Relaxed structures from a DFT study of CH2CCH adsorbed on Ni/Si-terminated NiSi(010) (axes b < a < c)

They can include metastable forms and reference structures, such as a clean host or a free molecule. Learned potentials proposed many of the starting structures, and made any amorphous part.

A slab (C3H3Ni40Si40), relaxed in rev-vdW-DF2 with the first 32 atoms held:
86
Lattice="11.2008 0 0 -5.6004 10.3126 0 0 0 22.5" pbc="T T F"
Ni 1.742 0.04 6
Ni 7.342 0.04 6
Si -0.473 0.931 6
Si 5.128 0.931 6
Ni 1.058 2.618 6
Ni 6.659 2.618 6
Si 3.273 3.509 6
Si 8.873 3.509 6
Ni 1.742 5.196 6
Ni 7.343 5.196 6
Si -0.473 6.087 6
Si 5.128 6.087 6
Ni 1.058 7.774 6
Ni 6.659 7.774 6
Si -2.328 8.666 6
Si 3.273 8.666 6
Si 2.328 1.647 7.682
Si 7.928 1.647 7.682
Ni -1.058 2.538 7.682
Ni 4.542 2.538 7.682
Si 0.473 4.225 7.682
Si 6.073 4.225 7.682
Ni -1.742 5.117 7.682
Ni 3.858 5.117 7.682
Si -3.273 6.803 7.682
Si 2.328 6.803 7.682
Ni -1.058 7.695 7.682
Ni 4.542 7.695 7.682
Si 0.473 9.382 7.682
Si 6.073 9.382 7.682
Ni -1.742 10.273 7.682
Ni 3.858 10.273 7.682
Si -0.442 0.953 9.312
Ni 1.074 2.636 9.336
Si 8.87 3.554 9.344
Si -0.459 6.047 9.349
Ni 1.047 7.773 9.344
Si -2.351 8.681 9.33
Si 3.235 8.659 9.331
Ni 1.753 0.057 9.357
Ni 7.332 0.059 9.36
Si 5.12 0.954 9.358
Ni 6.64 2.64 9.357
Si 3.304 3.502 9.39
Ni 1.755 5.196 9.379
Ni 7.338 5.207 9.379
Si 5.129 6.073 9.365
Ni 6.664 7.773 9.398
Ni -1.056 7.667 10.912
Ni 3.867 10.294 10.922
Si 2.322 1.649 11.047
Si 7.964 1.691 10.983
Ni -1.07 2.559 10.971
Si 0.476 4.205 11.031
Ni 4.511 7.686 10.993
Si 0.441 9.394 11.005
Si 5.998 9.409 10.987
Ni -1.728 10.288 11.033
Ni 4.5 2.494 11.149
Si 6.039 4.176 11.058
Ni -1.681 5.12 11.128
Ni 3.859 5.108 11.065
Si -3.212 6.779 11.07
Si 2.321 6.823 11.056
Ni 7.435 0.093 12.448
Ni 1.645 0.087 12.523
Ni 1.724 5.234 12.543
Ni 6.634 7.83 12.479
Ni 1.012 2.637 12.582
Ni 6.667 2.582 12.577
Ni 7.341 5.182 12.555
Si 5.239 6.07 12.637
Ni 1.049 7.889 12.617
Si -2.437 8.694 12.556
Si 3.24 8.68 12.641
Si 10.699 0.914 12.662
Si 8.797 3.427 12.686
Si 3.145 3.486 12.715
Si 5.268 0.753 12.81
Si -0.369 6.103 12.773
C -1.07 8.614 13.877
C -0.403 7.42 14.147
C -0.844 9.984 14.416
H 3.821 0.11 14.809
H 0.191 7.298 15.062
H -0.037 10.059 15.163

A slab (C3H3Ni40Si40), relaxed in rev-vdW-DF2 with the first 32 atoms held:
86
Lattice="11.2008 0 0 -5.6004 10.3126 0 0 0 22.5" pbc="T T F"
Ni 1.742 0.04 6
Ni 7.342 0.04 6
Si -0.473 0.931 6
Si 5.128 0.931 6
Ni 1.058 2.618 6
Ni 6.659 2.618 6
Si 3.273 3.509 6
Si 8.873 3.509 6
Ni 1.742 5.196 6
Ni 7.343 5.196 6
Si -0.473 6.087 6
Si 5.128 6.087 6
Ni 1.058 7.774 6
Ni 6.659 7.774 6
Si -2.328 8.666 6
Si 3.273 8.666 6
Si 2.328 1.647 7.682
Si 7.928 1.647 7.682
Ni -1.058 2.538 7.682
Ni 4.542 2.538 7.682
Si 0.473 4.225 7.682
Si 6.073 4.225 7.682
Ni -1.742 5.117 7.682
Ni 3.858 5.117 7.682
Si -3.273 6.803 7.682
Si 2.328 6.803 7.682
Ni -1.058 7.695 7.682
Ni 4.542 7.695 7.682
Si 0.473 9.382 7.682
Si 6.073 9.382 7.682
Ni -1.742 10.273 7.682
Ni 3.858 10.273 7.682
Ni 7.348 0.065 9.312
Si -0.445 0.957 9.32
Si 8.867 3.543 9.348
Ni 1.042 7.772 9.336
Si -2.334 8.678 9.348
Si 3.238 8.666 9.316
Ni 1.765 0.051 9.368
Si 5.106 0.943 9.365
Ni 1.067 2.638 9.354
Ni 6.636 2.63 9.362
Si 3.276 3.518 9.367
Ni 1.731 5.208 9.404
Ni 7.339 5.202 9.386
Si -0.479 6.056 9.358
Si 5.14 6.067 9.36
Ni 6.67 7.774 9.388
Ni -1.053 7.666 10.946
Si 0.477 9.401 10.939
Ni 3.881 10.284 10.925
Si 7.943 1.651 10.995
Ni -1.09 2.551 11.002
Ni 3.845 5.13 11.05
Ni 4.518 7.692 10.956
Si 6.018 9.405 10.993
Si 2.337 1.633 11.052
Ni 4.485 2.515 11.058
Si 0.447 4.21 11.056
Si 6.031 4.17 11.065
Ni -1.708 5.11 11.126
Si -3.227 6.781 11.077
Si 2.308 6.868 11.065
Ni -1.698 10.271 11.104
Ni 7.491 0.046 12.483
Ni 1.667 0.077 12.548
Ni 1.73 5.271 12.535
Ni 6.617 7.826 12.498
Si -0.469 0.907 12.648
Ni 6.591 2.495 12.577
Ni 1.031 2.636 12.574
Ni 7.292 5.192 12.564
Si 5.189 6.086 12.646
Ni 1.002 7.97 12.648
Si -2.447 8.671 12.613
Si 8.696 3.42 12.658
Si 3.156 3.506 12.676
Si 3.291 8.63 12.665
Si -0.38 6.07 12.792
Si 5.31 0.578 12.882
C -1.032 8.227 13.806
C -0.168 9.32 14.032
C -1.049 6.857 14.439
H -2.053 6.532 14.749
H 0.445 9.359 14.943
H -0.32 6.722 15.251
